Relaxed structures from a DFT study of these cases:
- tricarbonyl(1,3-cyclohexadiene)ruthenium adsorbed on a full inhibitor layer of butanal (bound by butanal → C4H7O* + ½ H2; 5.6 per nm²) on bare TiN(100)
- the reaction [C4H7O]* + Ru(chd)(CO)3 → [C4H7O]Ru(chd)(CO)2* + CO (Ru(chd)(CO)3 = tricarbonyl(1,3-cyclohexadiene)ruthenium) at a full inhibitor layer of butanal (bound by butanal → C4H7O* + ½ H2; 5.6 per nm²) on bare TiN(100)
- the reaction Ru(chd)(CO)3 → Ru(chd)(CO)2* + CO* (Ru(chd)(CO)3 = tricarbonyl(1,3-cyclohexadiene)ruthenium) at a full inhibitor layer of butanal (bound by butanal → C4H7O* + ½ H2; 5.6 per nm²) on bare TiN(100)
- tricarbonyl(1,3-cyclohexadiene)ruthenium adsorbed on a full inhibitor layer of butanal (bound by butanal → C4H7O* + ½ H2; 5.6 per nm²), less one molecule per cell, on bare TiN(100)
- the reaction Ru(chd)(CO)3 → Ru(chd)(CO)2* + CO* (Ru(chd)(CO)3 = tricarbonyl(1,3-cyclohexadiene)ruthenium) at a full inhibitor layer of butanal (bound by butanal → C4H7O* + ½ H2; 5.6 per nm²), less one molecule per cell, on bare TiN(100)
- the reaction Ru(chd)(CO)3 → C9H7O3Ru* + H* (by C-H scission, on the surface's metal atoms; Ru(chd)(CO)3 = tricarbonyl(1,3-cyclohexadiene)ruthenium) at a full inhibitor layer of butanal (bound by butanal → C4H7O* + ½ H2; 5.6 per nm²), less one molecule per cell, on bare TiN(100)
- the reaction [C4H7O]* + Ru(chd)(CO)3 → [C4H7O]Ru(chd)(CO)2* + CO (Ru(chd)(CO)3 = tricarbonyl(1,3-cyclohexadiene)ruthenium) at a full inhibitor layer of butanal (bound by butanal → C4H7O* + ½ H2; 5.6 per nm²), less one molecule per cell, on bare TiN(100)

They can include metastable forms and reference structures, such as a clean host or a free molecule. Learned potentials proposed many of the starting structures, and made any amorphous part.

A slab (C49H78N80O13RuTi80), relaxed in r2SCAN+rVV10 with the first 80 atoms held:
301
Lattice="13.3585 0 0 0 13.3585 0 0 0 30" pbc="T T F"
N 0 0 6
N 6.679 0 6
Ti 4.676 0.668 6
Ti 11.355 0.668 6
N 2.672 1.336 6
N 9.351 1.336 6
Ti 0.668 2.004 6
Ti 7.347 2.004 6
N 5.343 2.672 6
N 12.023 2.672 6
Ti 3.34 3.34 6
Ti 10.019 3.34 6
N 1.336 4.008 6
N 8.015 4.008 6
Ti 6.011 4.676 6
Ti 12.691 4.676 6
N 4.008 5.343 6
N 10.687 5.343 6
Ti 2.004 6.011 6
Ti 8.683 6.011 6
N 0 6.679 6
N 6.679 6.679 6
Ti 4.676 7.347 6
Ti 11.355 7.347 6
N 2.672 8.015 6
N 9.351 8.015 6
Ti 0.668 8.683 6
Ti 7.347 8.683 6
N 5.343 9.351 6
N 12.023 9.351 6
Ti 3.34 10.019 6
Ti 10.019 10.019 6
N 1.336 10.687 6
N 8.015 10.687 6
Ti 6.011 11.355 6
Ti 12.691 11.355 6
N 4.008 12.023 6
N 10.687 12.023 6
Ti 2.004 12.691 6
Ti 8.683 12.691 6
Ti 0 0 8.112
Ti 6.679 0 8.112
N 4.676 0.668 8.112
N 11.355 0.668 8.112
Ti 2.672 1.336 8.112
Ti 9.351 1.336 8.112
N 0.668 2.004 8.112
N 7.347 2.004 8.112
Ti 5.343 2.672 8.112
Ti 12.023 2.672 8.112
N 3.34 3.34 8.112
N 10.019 3.34 8.112
Ti 1.336 4.008 8.112
Ti 8.015 4.008 8.112
N 6.011 4.676 8.112
N 12.691 4.676 8.112
Ti 4.008 5.343 8.112
Ti 10.687 5.343 8.112
N 2.004 6.011 8.112
N 8.683 6.011 8.112
Ti 0 6.679 8.112
Ti 6.679 6.679 8.112
N 4.676 7.347 8.112
N 11.355 7.347 8.112
Ti 2.672 8.015 8.112
Ti 9.351 8.015 8.112
N 0.668 8.683 8.112
N 7.347 8.683 8.112
Ti 5.343 9.351 8.112
Ti 12.023 9.351 8.112
N 3.34 10.019 8.112
N 10.019 10.019 8.112
Ti 1.336 10.687 8.112
Ti 8.015 10.687 8.112
N 6.011 11.355 8.112
N 12.691 11.355 8.112
Ti 4.008 12.023 8.112
Ti 10.687 12.023 8.112
N 2.004 12.691 8.112
N 8.683 12.691 8.112
Ti 4.648 0.641 10.21
Ti 11.365 0.662 10.218
N 2.674 1.341 10.242
Ti 0.679 1.973 10.235
Ti 7.362 2.025 10.2
N 5.341 2.666 10.222
N 12.025 2.679 10.237
Ti 3.339 3.355 10.225
Ti 10.006 3.367 10.208
N 1.327 4.001 10.245
N 8.013 4.021 10.244
Ti 6.005 4.684 10.203
Ti 12.686 4.718 10.226
Ti 2.012 6.003 10.234
Ti 8.726 6.02 10.221
N 6.692 6.69 10.236
Ti 4.671 7.353 10.214
N 2.664 8.026 10.241
Ti 0.625 8.661 10.22
Ti 7.351 8.721 10.227
Ti 3.373 10.039 10.219
Ti 10.026 9.981 10.236
N 1.338 10.678 10.248
Ti 6.005 11.324 10.215
Ti 12.685 11.358 10.227
N 10.68 12.012 10.239
Ti 1.986 12.707 10.232
Ti 8.672 12.653 10.223
N 6.676 13.356 10.236
N 9.352 1.333 10.253
N 4.007 5.348 10.257
N 10.696 5.348 10.276
N 0.005 6.68 10.279
Ti 11.359 7.344 10.251
N 9.354 8.012 10.274
N 5.345 9.346 10.268
N 12.018 9.348 10.275
N 8.02 10.685 10.273
N 4.004 12.022 10.27
N 13.352 13.354 10.266
Ti 6.681 0.009 12.208
Ti 5.346 2.677 12.198
Ti 12.021 2.654 12.209
Ti 6.663 6.685 12.201
Ti 2.686 8.013 12.216
Ti 1.326 10.703 12.235
Ti 10.68 12.039 12.223
N 4.703 0.694 12.27
N 11.323 0.68 12.326
Ti 2.673 1.318 12.31
Ti 9.321 1.349 12.261
N 0.658 1.991 12.342
N 7.331 1.99 12.294
N 3.348 3.333 12.317
N 10.027 3.327 12.292
Ti 1.362 4.001 12.251
N 6.015 4.685 12.289
N 12.716 4.654 12.313
N 2.028 6.009 12.335
N 8.676 6.011 12.292
N 4.673 7.34 12.299
N 11.37 7.336 12.32
N 0.684 8.703 12.313
N 7.344 8.672 12.289
N 3.33 10.021 12.339
N 10.019 10.019 12.318
N 5.999 11.368 12.316
N 12.686 11.357 12.309
N 1.975 12.683 12.305
N 8.679 12.705 12.35
Ti 8.006 4.033 12.407
Ti 4.033 12.018 12.449
Ti 13.32 0.005 12.541
Ti 4.029 5.342 12.524
Ti 8.008 10.685 12.548
Ti 10.721 5.311 12.571
Ti 0.018 6.69 12.558
Ti 9.344 8.002 12.552
Ti 5.338 9.34 12.574
Ti 12.024 9.357 12.572
O 8 3.894 14.277
O 3.913 12.438 14.322
O 13.066 0.006 14.393
H 0.973 3.063 14.389
O 4.205 5.222 14.379
O 10.876 5.178 14.384
O 0.225 6.75 14.389
O 9.185 7.858 14.388
O 5.405 9.192 14.36
O 11.956 9.398 14.39
O 7.988 10.713 14.379
C 3.077 0.013 14.726
H 1.842 11.199 14.66
H 4.296 1.759 14.799
H 2.393 4.065 14.85
H 6.01 4.31 14.794
H 7.815 6.387 14.829
C 3.297 1.344 14.915
H 2.134 6.253 14.939
C 8.693 3.021 14.985
H 2.073 13.028 14.957
C 1.653 3.348 15.203
H 9.7 3.349 15.243
C 5.018 4.523 15.195
H 7.218 1.529 15.257
H 12.932 1.846 15.292
C 1.149 6.53 15.323
C 8.585 7.042 15.252
H 0.621 10.121 15.339
C 12.719 0.781 15.417
C 8.246 1.838 15.444
H 10.336 10.057 15.447
H 7.558 12.41 15.43
C 11.334 9.63 15.545
H 3.592 10.046 15.531
C 7.909 11.381 15.524
C 11.301 5.416 15.622
H 4.598 7.053 15.586
H 2.482 8.688 15.602
C 5.649 8.851 15.628
C 1.548 10.654 15.568
C 2.316 2.1 15.773
H 11.41 6.475 15.85
H 1.03 3.849 15.947
C 2.66 9.707 15.972
H 1.545 1.399 16.103
C 5.18 7.736 16.196
H 6.232 9.591 16.168
H 10.089 1.478 16.348
H 11.477 3.427 16.281
H 9.072 0.079 16.376
C 4.671 4.117 16.42
H 0.772 12.539 16.439
C 9.059 1.161 16.492
C 11.561 4.477 16.547
C 8.912 6.907 16.544
C 12.239 0.33 16.586
C 0.931 6.564 16.644
H 2.847 2.391 16.686
C 11.882 9.359 16.738
H 8.524 9.807 16.729
C 8.231 10.855 16.716
C 1.278 11.625 16.699
H 11.992 12.631 16.671
H 3.686 4.368 16.79
H 12.876 8.923 16.756
O 5.438 12.798 16.799
H 9.705 7.531 16.949
H 6.568 3.322 16.972
H 7.421 5.455 17.007
H 13.309 6.839 17.007
H 5.236 2.21 17.178
H 9.064 4.913 17.2
H 2.936 6.194 17.232
C 5.527 3.266 17.299
C 4.479 12.377 17.265
C 8.401 5.773 17.376
C 2.802 9.668 17.477
C 1.929 6.023 17.617
C 5.367 7.408 17.64
H 1.819 4.927 17.65
H 5.929 6.475 17.73
C 12.12 1.191 17.809
H 11.198 1.774 17.793
H 12.931 1.929 17.817
C 8.588 1.55 17.896
C 11.983 4.838 17.94
H 3.533 8.97 17.855
H 10.142 9.657 17.931
H 7.728 12.561 17.863
H 7.536 1.295 18.047
H 8.683 2.63 18.034
H 11.886 5.921 18.04
C 0.895 11.044 17.952
C 8.331 11.662 17.973
H 13.049 4.621 18.078
H 4.392 7.168 18.081
H 7.054 8.666 18.112
C 11.224 9.649 18.051
H 9.369 12.014 18.066
Ru 2.923 11.791 18.216
H 5.499 9.45 18.34
C 1.71 9.962 18.346
H 11.483 10.662 18.39
C 6.031 8.503 18.45
H 0.102 11.417 18.583
H 9.169 1.05 18.675
C 2.443 0.186 18.783
C 5.399 3.625 18.777
H 10.152 4.146 18.917
C 8.375 6.044 18.876
H 11.264 7.657 18.908
H 5.698 4.658 18.964
C 12.134 0.402 19.114
O 2.158 1.25 19.11
H 4.363 3.513 19.111
C 11.225 4.179 19.097
C 1.816 6.521 19.052
H 7.672 6.829 19.142
H 2.11 7.564 19.138
C 11.611 8.663 19.148
H 11.365 12.983 19.104
H 9.362 6.356 19.226
H 11.564 3.163 19.28
H 12.696 8.616 19.268
H 1.592 9.502 19.32
C 7.96 10.978 19.284
H 13.098 13.286 19.291
H 6.02 2.976 19.397
H 8.101 5.145 19.433
H 0.792 6.426 19.421
H 8.479 10.025 19.412
H 6.891 10.784 19.351
H 6.06 8.257 19.514
H 2.462 5.938 19.712
C 3.859 11.403 19.836
H 11.933 1.054 19.966
H 11.39 4.745 20.017
H 11.174 8.946 20.107
H 8.233 11.619 20.125
O 4.415 11.125 20.8

A slab (C45H71N80O12RuTi80), relaxed in r2SCAN+rVV10 with the first 80 atoms held:
289
Lattice="13.3585 0 0 0 13.3585 0 0 0 30" pbc="T T F"
N 0 0 6
N 6.679 0 6
Ti 4.676 0.668 6
Ti 11.355 0.668 6
N 2.672 1.336 6
N 9.351 1.336 6
Ti 0.668 2.004 6
Ti 7.347 2.004 6
N 5.343 2.672 6
N 12.023 2.672 6
Ti 3.34 3.34 6
Ti 10.019 3.34 6
N 1.336 4.008 6
N 8.015 4.008 6
Ti 6.011 4.676 6
Ti 12.691 4.676 6
N 4.008 5.343 6
N 10.687 5.343 6
Ti 2.004 6.011 6
Ti 8.683 6.011 6
N 0 6.679 6
N 6.679 6.679 6
Ti 4.676 7.347 6
Ti 11.355 7.347 6
N 2.672 8.015 6
N 9.351 8.015 6
Ti 0.668 8.683 6
Ti 7.347 8.683 6
N 5.343 9.351 6
N 12.023 9.351 6
Ti 3.34 10.019 6
Ti 10.019 10.019 6
N 1.336 10.687 6
N 8.015 10.687 6
Ti 6.011 11.355 6
Ti 12.691 11.355 6
N 4.008 12.023 6
N 10.687 12.023 6
Ti 2.004 12.691 6
Ti 8.683 12.691 6
Ti 0 0 8.112
Ti 6.679 0 8.112
N 4.676 0.668 8.112
N 11.355 0.668 8.112
Ti 2.672 1.336 8.112
Ti 9.351 1.336 8.112
N 0.668 2.004 8.112
N 7.347 2.004 8.112
Ti 5.343 2.672 8.112
Ti 12.023 2.672 8.112
N 3.34 3.34 8.112
N 10.019 3.34 8.112
Ti 1.336 4.008 8.112
Ti 8.015 4.008 8.112
N 6.011 4.676 8.112
N 12.691 4.676 8.112
Ti 4.008 5.343 8.112
Ti 10.687 5.343 8.112
N 2.004 6.011 8.112
N 8.683 6.011 8.112
Ti 0 6.679 8.112
Ti 6.679 6.679 8.112
N 4.676 7.347 8.112
N 11.355 7.347 8.112
Ti 2.672 8.015 8.112
Ti 9.351 8.015 8.112
N 0.668 8.683 8.112
N 7.347 8.683 8.112
Ti 5.343 9.351 8.112
Ti 12.023 9.351 8.112
N 3.34 10.019 8.112
N 10.019 10.019 8.112
Ti 1.336 10.687 8.112
Ti 8.015 10.687 8.112
N 6.011 11.355 8.112
N 12.691 11.355 8.112
Ti 4.008 12.023 8.112
Ti 10.687 12.023 8.112
N 2.004 12.691 8.112
N 8.683 12.691 8.112
Ti 4.674 0.648 10.222
Ti 11.362 0.673 10.226
N 2.675 1.335 10.224
Ti 0.66 1.97 10.207
Ti 7.351 2.025 10.218
N 5.343 2.665 10.245
N 12.021 2.675 10.231
Ti 3.361 3.356 10.198
Ti 10.008 3.352 10.222
N 1.33 4.006 10.235
Ti 6.012 4.672 10.241
Ti 12.66 4.689 10.214
Ti 2.035 6.022 10.231
Ti 8.709 6.002 10.231
N 0.002 6.68 10.242
Ti 4.672 7.348 10.233
Ti 11.337 7.356 10.228
N 2.669 8.027 10.25
Ti 0.65 8.688 10.227
Ti 7.353 8.705 10.235
Ti 3.371 10.024 10.23
Ti 10.028 9.998 10.225
N 1.34 10.68 10.237
Ti 6.003 11.333 10.22
Ti 12.685 11.363 10.228
N 10.683 12.02 10.24
Ti 1.999 12.679 10.215
Ti 8.677 12.674 10.225
N 6.68 13.356 10.238
N 9.352 1.334 10.254
N 8.012 4.011 10.269
N 4.017 5.346 10.26
N 10.689 5.348 10.267
N 6.69 6.682 10.268
N 9.345 8.013 10.272
N 5.349 9.342 10.274
N 12.024 9.353 10.269
N 8.018 10.688 10.269
N 4.008 12.021 10.263
N 13.357 13.352 10.263
Ti 6.672 0.004 12.214
Ti 2.667 1.326 12.202
Ti 12.053 2.667 12.225
Ti 1.348 4.009 12.212
Ti 0.011 6.675 12.226
Ti 1.327 10.691 12.219
Ti 10.694 12.04 12.225
N 4.674 0.672 12.334
N 11.347 0.674 12.336
Ti 9.337 1.337 12.315
N 0.679 2.01 12.303
N 7.324 1.979 12.296
Ti 5.323 2.674 12.304
N 3.311 3.32 12.26
N 10.047 3.339 12.288
N 6.034 4.673 12.337
N 12.718 4.668 12.329
N 8.681 5.989 12.294
Ti 6.679 6.669 12.292
N 4.683 7.319 12.304
N 11.369 7.345 12.318
Ti 2.68 8.01 12.306
N 0.674 8.682 12.348
N 7.334 8.688 12.295
N 3.33 10.031 12.301
N 10.029 10.036 12.309
N 6.002 11.366 12.321
N 12.697 11.371 12.334
N 1.997 12.691 12.29
N 8.686 12.708 12.325
Ti 8.01 3.992 12.446
Ti 3.99 5.334 12.433
N 1.998 6.005 12.369
Ti -0.001 0.01 12.535
Ti 10.695 5.331 12.545
Ti 9.369 8.022 12.478
Ti 5.345 9.349 12.478
Ti 8.018 10.694 12.519
Ti 3.999 12.04 12.524
Ti 12.037 9.346 12.552
O 4.059 4.988 14.336
H 3.222 7.285 14.34
O 9.129 8.018 14.319
O 0.088 0.218 14.38
O 8.171 3.614 14.36
O 10.735 5.377 14.374
O 5.112 9.226 14.369
O 11.987 9.407 14.391
O 7.934 10.813 14.363
O 3.795 12.139 14.39
H 7.925 0.973 14.786
H 3.461 2.422 14.783
H 12.143 2.447 14.766
C 9.075 2.744 14.754
C 4.839 4.02 14.783
H 7.776 5.789 14.82
H 1.883 11.494 14.825
C 8.923 1.393 14.876
C 3.01 8.205 14.894
H 10.942 0.636 15.045
C 4.497 2.715 14.951
H 10.05 3.184 14.995
H 0.888 6.379 15.008
H 6.3 11.911 14.96
H 5.857 4.312 15.052
C 8.057 7.859 15.075
C 4.029 9.086 15.089
H 10.486 10.634 15.074
C 0.38 1.184 15.249
C 7.365 6.71 15.228
H 0.982 8.841 15.23
H 11.42 7.065 15.319
C 7.207 11.402 15.308
C 2.81 11.904 15.252
C 13.048 2.329 15.372
C 11.368 10.062 15.377
C 9.976 0.543 15.548
H 5.284 0.784 15.457
C 10.958 6.089 15.483
H 9.679 12.852 15.455
H 7.739 8.76 15.603
C 1.753 8.234 15.721
C 5.333 1.819 15.816
H 6.377 2.141 15.768
H 13.279 4.384 15.841
H 5.337 6.298 15.834
H 1.248 0.97 15.875
H 3.942 9.803 15.91
C 1.181 6.843 15.959
C 6.292 6.605 16.27
C 13.314 3.418 16.358
H 1.92 6.174 16.408
H 2.126 3.355 16.468
H 0.293 6.873 16.593
C 7.509 11.363 16.611
C 2.877 12.098 16.576
C 10.622 5.672 16.708
H 6.117 7.598 16.698
H 1.952 8.735 16.676
C 11.76 10.013 16.656
H 10.126 4.71 16.82
H 7.012 4.664 16.941
H 12.613 9.393 16.914
H 8.38 10.797 16.928
C 10.154 0.897 17.026
H 0.95 11.277 16.959
H 3.792 12.509 16.996
H 10.41 1.954 17.135
C 1.259 3.293 17.13
H 12.473 3.468 17.062
H 5.95 12.678 17.149
C 4.846 1.894 17.268
H 10.389 11.494 17.292
H 3.807 1.568 17.351
C 6.702 5.621 17.371
H 10.956 0.312 17.48
C 1.813 11.649 17.523
H 9.232 0.717 17.585
H 4.902 2.926 17.622
H 11.326 7.434 17.648
H 3.545 7.481 17.629
C 6.676 12.033 17.649
H 1.32 2.351 17.679
C 11.078 10.775 17.743
H 5.452 1.273 17.931
H 1.343 4.099 17.86
H 7.553 6.01 17.937
C 10.898 6.47 17.937
H 0.818 0.155 18.03
H 5.252 10.436 17.976
H 5.883 5.43 18.067
H 2.2 10.789 18.091
H 9.56 9.298 18.232
H 11.821 11.366 18.292
H 7.301 12.689 18.267
H 9.955 6.699 18.45
H 12.809 5.585 18.477
C 1.366 12.711 18.527
C 3.741 7.107 18.627
C 5.942 11.051 18.561
C 10.313 9.903 18.743
H 2.003 5.859 18.786
C 11.828 5.762 18.925
H 2.224 13.152 19.041
H 5.414 8.44 19.052
H 6.65 10.387 19.063
H 11.421 4.792 19.223
O 0.23 8.925 19.156
C 2.914 6.146 19.3
H 10.984 9.221 19.266
H 5.366 11.571 19.329
H 0.711 12.278 19.286
C 4.793 7.631 19.414
H 3.931 4.269 19.463
H 9.811 10.523 19.49
C 1.241 8.636 19.618
H 11.971 6.359 19.829
C 3.563 5.059 20.13
Ru 2.877 8.064 20.404
H 5.655 5.129 20.733
C 4.875 7.118 20.745
H 2.808 4.592 20.766
C 4.71 5.63 20.978
C 3.33 9.83 21.001
H 5.565 7.622 21.414
O 3.601 10.882 21.367
H 4.534 5.447 22.04
C 2.159 7.36 22.025
O 1.775 6.875 22.989

A slab (C45H71N80O12RuTi80), relaxed in r2SCAN+rVV10 with the first 80 atoms held:
289
Lattice="13.3585 0 0 0 13.3585 0 0 0 30" pbc="T T F"
N 0 0 6
N 6.679 0 6
Ti 4.676 0.668 6
Ti 11.355 0.668 6
N 2.672 1.336 6
N 9.351 1.336 6
Ti 0.668 2.004 6
Ti 7.347 2.004 6
N 5.343 2.672 6
N 12.023 2.672 6
Ti 3.34 3.34 6
Ti 10.019 3.34 6
N 1.336 4.008 6
N 8.015 4.008 6
Ti 6.011 4.676 6
Ti 12.691 4.676 6
N 4.008 5.343 6
N 10.687 5.343 6
Ti 2.004 6.011 6
Ti 8.683 6.011 6
N 0 6.679 6
N 6.679 6.679 6
Ti 4.676 7.347 6
Ti 11.355 7.347 6
N 2.672 8.015 6
N 9.351 8.015 6
Ti 0.668 8.683 6
Ti 7.347 8.683 6
N 5.343 9.351 6
N 12.023 9.351 6
Ti 3.34 10.019 6
Ti 10.019 10.019 6
N 1.336 10.687 6
N 8.015 10.687 6
Ti 6.011 11.355 6
Ti 12.691 11.355 6
N 4.008 12.023 6
N 10.687 12.023 6
Ti 2.004 12.691 6
Ti 8.683 12.691 6
Ti 0 0 8.112
Ti 6.679 0 8.112
N 4.676 0.668 8.112
N 11.355 0.668 8.112
Ti 2.672 1.336 8.112
Ti 9.351 1.336 8.112
N 0.668 2.004 8.112
N 7.347 2.004 8.112
Ti 5.343 2.672 8.112
Ti 12.023 2.672 8.112
N 3.34 3.34 8.112
N 10.019 3.34 8.112
Ti 1.336 4.008 8.112
Ti 8.015 4.008 8.112
N 6.011 4.676 8.112
N 12.691 4.676 8.112
Ti 4.008 5.343 8.112
Ti 10.687 5.343 8.112
N 2.004 6.011 8.112
N 8.683 6.011 8.112
Ti 0 6.679 8.112
Ti 6.679 6.679 8.112
N 4.676 7.347 8.112
N 11.355 7.347 8.112
Ti 2.672 8.015 8.112
Ti 9.351 8.015 8.112
N 0.668 8.683 8.112
N 7.347 8.683 8.112
Ti 5.343 9.351 8.112
Ti 12.023 9.351 8.112
N 3.34 10.019 8.112
N 10.019 10.019 8.112
Ti 1.336 10.687 8.112
Ti 8.015 10.687 8.112
N 6.011 11.355 8.112
N 12.691 11.355 8.112
Ti 4.008 12.023 8.112
Ti 10.687 12.023 8.112
N 2.004 12.691 8.112
N 8.683 12.691 8.112
Ti 4.671 0.647 10.222
Ti 11.367 0.667 10.226
N 2.674 1.336 10.225
N 9.353 1.333 10.247
Ti 0.659 1.968 10.21
Ti 7.35 2.025 10.217
N 5.344 2.664 10.241
N 12.021 2.676 10.231
Ti 3.363 3.354 10.194
Ti 10.005 3.353 10.216
N 1.33 4.006 10.229
Ti 6.017 4.671 10.242
Ti 12.661 4.699 10.216
Ti 2.032 6.027 10.23
Ti 8.708 6.005 10.234
N 0.002 6.682 10.239
Ti 4.674 7.344 10.231
Ti 11.343 7.361 10.241
Ti 0.647 8.681 10.234
Ti 7.353 8.706 10.239
Ti 3.367 10.02 10.225
Ti 10.027 9.999 10.23
N 1.338 10.68 10.235
Ti 6.003 11.331 10.219
Ti 12.684 11.361 10.225
N 10.683 12.02 10.24
Ti 1.997 12.685 10.219
Ti 8.678 12.673 10.221
N 6.679 13.356 10.235
N 8.013 4.012 10.271
N 4.017 5.345 10.26
N 10.69 5.351 10.269
N 6.69 6.683 10.269
N 2.67 8.023 10.251
N 9.345 8.014 10.276
N 5.347 9.342 10.276
N 12.023 9.353 10.277
N 8.017 10.688 10.271
N 4.007 12.022 10.261
N -0.001 13.351 10.264
Ti 6.669 0.005 12.21
Ti 2.667 1.328 12.202
Ti 12.041 2.668 12.215
Ti 1.348 4.012 12.197
Ti 0.018 6.675 12.246
Ti 1.327 10.694 12.214
Ti 10.694 12.04 12.226
N 4.67 0.671 12.33
N 11.353 0.678 12.347
Ti 9.342 1.332 12.305
N 0.677 2.012 12.32
N 7.324 1.979 12.295
Ti 5.327 2.676 12.3
N 3.311 3.316 12.254
N 10.049 3.339 12.274
N 6.038 4.673 12.337
N 12.716 4.665 12.335
N 2.007 5.999 12.349
N 8.678 5.99 12.296
Ti 6.678 6.666 12.298
N 4.682 7.316 12.303
N 11.365 7.355 12.335
Ti 2.68 7.998 12.323
N 0.68 8.691 12.342
N 7.326 8.698 12.304
N 3.319 10.039 12.27
N 10.025 10.037 12.312
N 6.001 11.364 12.317
N 12.695 11.367 12.319
N 2.001 12.693 12.313
N 8.687 12.71 12.314
Ti 3.99 5.327 12.428
Ti 8.018 3.986 12.453
Ti 10.69 5.331 12.536
Ti 9.371 8.028 12.478
Ti 5.343 9.355 12.465
Ti 8.011 10.711 12.544
Ti 4.001 12.038 12.531
Ti 0.001 0.013 12.552
Ti 12.035 9.361 12.597
O 4.052 4.919 14.34
O 9.115 7.984 14.331
O 4.934 9.222 14.345
O 0.028 0.073 14.405
O 8.236 3.579 14.361
O 10.696 5.338 14.373
O 12.026 9.443 14.415
O 7.92 10.863 14.368
O 3.9 12.074 14.392
H 0.111 7.11 14.457
H 7.954 0.929 14.742
H 0.438 2.693 14.736
C 9.133 2.687 14.725
C 4.886 3.979 14.744
H 3.621 6.935 14.732
C 8.957 1.335 14.825
H 3.565 2.336 14.827
H 1.268 5.779 14.841
C 3.698 9.039 14.756
C 4.601 2.661 14.917
H 7.793 5.736 14.947
C 3.049 7.844 14.867
H 10.124 3.097 14.955
H 5.907 4.303 14.963
C 7.99 7.837 15.015
H 3.162 9.954 15.029
H 9.841 12.777 15.132
H 2.718 0.178 15.231
H 5.565 0.762 15.199
H 10.99 0.753 15.163
C 0.778 6.677 15.221
C 7.332 6.678 15.238
H 6.153 11.438 15.246
H 11.302 7.027 15.34
H 7.59 8.761 15.431
C 7.2 11.197 15.442
C 3.255 12.603 15.429
C 9.987 0.452 15.472
C 0.052 0.784 15.525
H 6.577 2.185 15.475
C 10.954 6.006 15.492
C 5.579 1.774 15.625
C 0.251 2.108 15.636
H 5.28 6.252 15.719
C 1.792 7.716 15.68
C 11.785 9.768 15.686
H 1.3 8.688 15.796
H 0.097 10.991 15.901
H 0.113 6.384 16.033
H 10.878 9.316 16.092
C 6.176 6.651 16.196
H 13.237 0.189 16.426
C 12.587 10.566 16.405
H 1.954 4.147 16.519
H 5.926 7.679 16.48
C 10.818 5.506 16.727
H 2.108 7.417 16.686
C 7.717 11.177 16.676
C 3.227 12.064 16.657
H 8.762 10.894 16.772
H 3.767 11.134 16.826
C 0.274 2.822 16.947
H 12.888 3.629 16.941
H 10.42 4.502 16.857
C 9.889 0.499 16.997
C 5.299 1.69 17.124
H 6.829 4.815 17.16
H 8.871 0.284 17.326
H 4.294 1.316 17.311
H 2.412 2.642 17.307
C 1.645 3.418 17.274
H 10.16 1.493 17.363
C 6.488 5.816 17.439
H 10.556 13.127 17.46
H 2.2 0.333 17.564
H 6.006 1.016 17.614
H 5.385 2.679 17.583
H 11.752 7.179 17.636
H 13.333 2.127 17.741
H 5.907 11.682 17.665
C 12.401 10.924 17.846
C 2.513 12.675 17.822
C 11.198 6.284 17.944
C 6.938 11.419 17.923
H 12.369 12.017 17.946
H 7.282 6.276 18.029
H 1.582 12.128 18.026
H 5.606 5.706 18.074
H 1.904 9.881 18.067
H 10.26 10.666 18.098
H 1.631 3.921 18.243
H 1.055 6.219 18.251
H 9.343 7.36 18.256
H 6.581 9.313 18.336
H 13.304 10.636 18.398
H 3.294 5.771 18.548
H 11.202 9.23 18.485
C 11.193 10.32 18.544
H 7.346 12.276 18.475
H 11.891 5.691 18.555
C 2.164 8.986 18.617
H 4.322 9.315 18.571
C 10.005 6.692 18.811
C 6.965 10.199 18.849
C 3.514 8.667 18.889
H 4.263 13.257 18.984
H 9.423 5.816 19.106
C 3.348 12.676 19.102
C 1.406 6.624 19.209
C 1.194 8.121 19.226
H 0.158 8.442 19.16
H 7.988 9.972 19.161
C 2.884 6.272 19.435
H 3.634 11.657 19.372
H 11.183 10.601 19.598
H 10.33 7.203 19.72
C 3.705 7.514 19.718
H 6.373 10.369 19.752
H 2.783 13.09 19.939
H 0.778 6.166 19.977
H 4.717 7.337 20.071
H 2.993 5.567 20.262
Ru 2.477 9.04 20.787
C 1.299 10.514 21.098
O 0.566 11.383 21.245
C 3.948 9.878 21.681
C 1.902 7.875 22.186
O 4.84 10.367 22.208
O 1.547 7.112 22.963
